Relaxed structures: Fm-3m Au(100) on Cmce BaSiN2(010)

10 cells of Au(100) on 2 of BaSiN2(010), with [011] along [100]; the film is strained by +4.2% and −3.7% in the plane and −0.7% along its normal. The learned potential PET-MAD placed the film on the substrate, for up to three pairs of terminations. DFT then relaxed up to 6 Å on each side of the interface, with the rest of the substrate held and the rest of the film rigid, and the same atoms of each slab alone.

The interface (Au60Ba32N64Si32), relaxed in r2SCAN+rVV10:
188
Lattice="5.5994 0 0 0 15.1482 0 0 0 48" pbc="T T F"
Ba 2.805 0.371 6.917
Ba 0.004 3.434 6.911
Ba 2.805 7.945 6.917
Ba 0.004 11.008 6.911
N 0 0.67 7.625
N 2.801 3.132 7.627
N 0 8.244 7.625
N 2.801 10.707 7.627
N 1.401 5.685 7.713
N 4.201 5.689 7.71
N 1.401 13.259 7.713
N 4.201 13.263 7.71
Si 2.802 4.818 8.192
Si 0.002 6.558 8.191
Si 2.802 12.392 8.192
Si 0.002 14.132 8.191
Si 0.003 1.087 9.352
Si 2.803 2.716 9.354
Si 0.003 8.661 9.352
Si 2.803 10.29 9.354
N 1.403 1.901 9.915
N 4.201 1.9 9.916
N 2.803 4.391 9.924
N 0.002 6.987 9.922
N 1.403 9.476 9.915
N 4.201 9.474 9.916
N 2.803 11.966 9.924
N 0.002 14.561 9.922
Ba 0.001 4.317 10.647
Ba 2.803 7.06 10.645
Ba 0.001 11.891 10.647
Ba 2.803 14.634 10.645
Ba 0 0.492 12.594
Ba 2.8 3.295 12.594
Ba 0 8.066 12.594
Ba 2.8 10.869 12.594
N 2.8 0.611 13.309
N 0 3.176 13.309
N 2.8 8.185 13.309
N 0 10.75 13.309
N 1.4 5.681 13.359
N 4.2 5.681 13.359
N 1.4 13.255 13.359
N 4.2 13.255 13.359
Si 0 4.85 13.904
Si 2.8 6.511 13.904
Si 0 12.424 13.904
Si 2.8 14.085 13.904
Si 2.8 1.063 15.025
Si 0 2.724 15.025
Si 2.8 8.637 15.025
Si 0 10.298 15.025
N 1.4 1.894 15.57
N 4.2 1.894 15.57
N 0 4.398 15.619
N 2.8 6.963 15.619
N 1.4 9.468 15.57
N 4.2 9.468 15.57
N 0 11.972 15.619
N 2.8 14.537 15.619
Ba 2.8 4.279 16.335
Ba 0 7.082 16.335
Ba 2.8 11.853 16.335
Ba 0 14.656 16.335
Ba 2.8 0.492 18.279
Ba 0 3.295 18.279
Ba 2.8 8.066 18.279
Ba 0 10.869 18.279
N 0 0.611 18.995
N 2.8 3.176 18.995
N 1.4 5.681 19.044
N 4.2 5.681 19.044
N 0 8.185 18.995
N 2.8 10.75 18.995
N 1.4 13.255 19.044
N 4.2 13.255 19.044
Si 2.8 4.85 19.589
Si 0 6.511 19.589
Si 2.8 12.424 19.589
Si 0 14.085 19.589
Si 0 1.063 20.71
Si 2.8 2.724 20.71
Si 0 8.637 20.71
Si 2.8 10.298 20.71
N 1.4 1.894 21.255
N 4.2 1.894 21.255
N 2.8 4.398 21.304
N 0 6.963 21.304
N 1.4 9.468 21.255
N 4.2 9.468 21.255
N 2.8 11.972 21.304
N 0 14.537 21.304
Ba 0 4.279 22.02
Ba 2.8 7.082 22.02
Ba 0 11.853 22.02
Ba 2.8 14.656 22.02
Ba 5.598 0.525 24
Ba 2.798 3.25 23.997
Ba 5.598 8.102 23.994
Ba 2.798 10.827 23.997
N 2.797 0.56 24.655
N 5.596 3.213 24.654
N 1.399 5.678 24.657
N 4.197 5.68 24.657
N 2.797 8.149 24.665
N 5.596 10.778 24.667
N 1.397 13.245 24.655
N 4.199 13.247 24.655
Si 5.597 4.886 25.248
Si 2.797 14.034 25.249
Si 2.797 6.474 25.251
Si 5.597 12.453 25.253
Si 2.796 0.997 26.398
Si 5.596 2.773 26.397
Si 2.796 8.58 26.41
Si 5.596 10.35 26.412
N 1.396 1.885 26.792
N 4.195 1.887 26.792
N 1.396 9.465 26.823
N 4.194 9.467 26.823
N 5.596 4.444 26.952
N 2.797 6.906 26.957
N 5.596 12.023 26.96
N 2.797 14.474 26.952
Ba 2.796 4.176 27.824
Ba 5.595 7.213 27.824
Ba 5.595 14.741 27.837
Ba 2.795 11.708 27.865
Au 1.397 9.56 30.743
Au 4.198 9.561 30.743
Au 1.403 0.725 30.847
Au 4.192 0.726 30.847
Au 1.394 12.925 30.837
Au 4.201 12.925 30.837
Au 1.391 3.66 30.894
Au 4.205 3.661 30.893
Au 1.406 6.609 30.861
Au 4.189 6.609 30.862
Au 2.797 11.214 32.694
Au 5.597 11.213 32.692
Au 2.797 2.16 32.915
Au 5.597 2.152 32.915
Au 2.797 5.179 32.92
Au 5.597 5.188 32.915
Au 2.797 8.213 32.859
Au 5.597 8.207 32.858
Au 2.797 14.306 32.895
Au 5.597 14.311 32.899
Au 1.396 9.771 34.833
Au 4.197 9.771 34.833
Au 1.397 12.704 34.822
Au 4.197 12.704 34.822
Au 1.398 0.624 34.906
Au 4.196 0.624 34.906
Au 1.396 3.675 34.903
Au 4.199 3.675 34.903
Au 1.398 6.735 34.888
Au 4.196 6.735 34.888
Au 2.797 2.158 36.884
Au 5.596 2.158 36.884
Au 2.797 5.188 36.884
Au 5.596 5.188 36.884
Au 2.797 8.217 36.884
Au 5.596 8.217 36.884
Au 2.797 11.247 36.884
Au 5.596 11.247 36.884
Au 2.797 14.277 36.884
Au 5.596 14.277 36.884
Au 1.394 0.637 38.939
Au 4.194 0.637 38.939
Au 1.394 3.667 38.939
Au 4.194 3.667 38.939
Au 1.394 6.696 38.939
Au 4.194 6.696 38.939
Au 1.394 9.726 38.939
Au 4.194 9.726 38.939
Au 1.394 12.756 38.939
Au 4.194 12.756 38.939
Au 2.796 2.153 40.968
Au 5.596 2.153 40.968
Au 2.796 5.183 40.968
Au 5.596 5.183 40.968
Au 2.796 8.212 40.968
Au 5.596 8.212 40.968
Au 2.796 11.242 40.968
Au 5.596 11.242 40.968
Au 2.796 14.272 40.968
Au 5.596 14.272 40.968

The strained slab of Fm-3m Au(100) alone (Au60), relaxed in r2SCAN+rVV10:
60
Lattice="5.5994 0 0 0 15.1482 0 0 0 24" pbc="T T F"
Au 1.396 0.65 6.955
Au 4.196 0.65 6.955
Au 1.396 3.679 6.955
Au 4.196 3.679 6.955
Au 1.396 6.709 6.955
Au 4.196 6.709 6.955
Au 1.396 9.739 6.955
Au 4.196 9.739 6.955
Au 1.396 12.768 6.955
Au 4.196 12.768 6.955
Au 2.795 2.165 8.964
Au 5.595 2.165 8.964
Au 2.795 5.194 8.964
Au 5.595 5.194 8.964
Au 2.795 8.224 8.964
Au 5.595 8.224 8.964
Au 2.795 11.254 8.964
Au 5.595 11.254 8.964
Au 2.795 14.283 8.964
Au 5.595 14.283 8.964
Au 1.394 0.651 10.989
Au 4.194 0.651 10.989
Au 1.394 3.68 10.989
Au 4.194 3.68 10.989
Au 1.394 6.71 10.989
Au 4.194 6.71 10.989
Au 1.394 9.739 10.989
Au 4.194 9.739 10.989
Au 1.394 12.769 10.989
Au 4.194 12.769 10.989
Au 2.794 2.165 13.019
Au 5.594 2.165 13.019
Au 2.794 5.195 13.019
Au 5.594 5.195 13.019
Au 2.794 8.225 13.019
Au 5.594 8.225 13.019
Au 2.794 11.254 13.019
Au 5.594 11.254 13.019
Au 2.794 14.284 13.019
Au 5.594 14.284 13.019
Au 1.392 0.644 15.075
Au 4.191 0.644 15.075
Au 1.392 3.674 15.075
Au 4.191 3.674 15.075
Au 1.392 6.704 15.075
Au 4.191 6.704 15.075
Au 1.392 9.733 15.075
Au 4.191 9.733 15.075
Au 1.392 12.763 15.075
Au 4.191 12.763 15.075
Au 2.794 2.16 17.103
Au 5.594 2.16 17.103
Au 2.794 5.19 17.103
Au 5.594 5.19 17.103
Au 2.794 8.22 17.103
Au 5.594 8.22 17.103
Au 2.794 11.249 17.103
Au 5.594 11.249 17.103
Au 2.794 14.279 17.103
Au 5.594 14.279 17.103
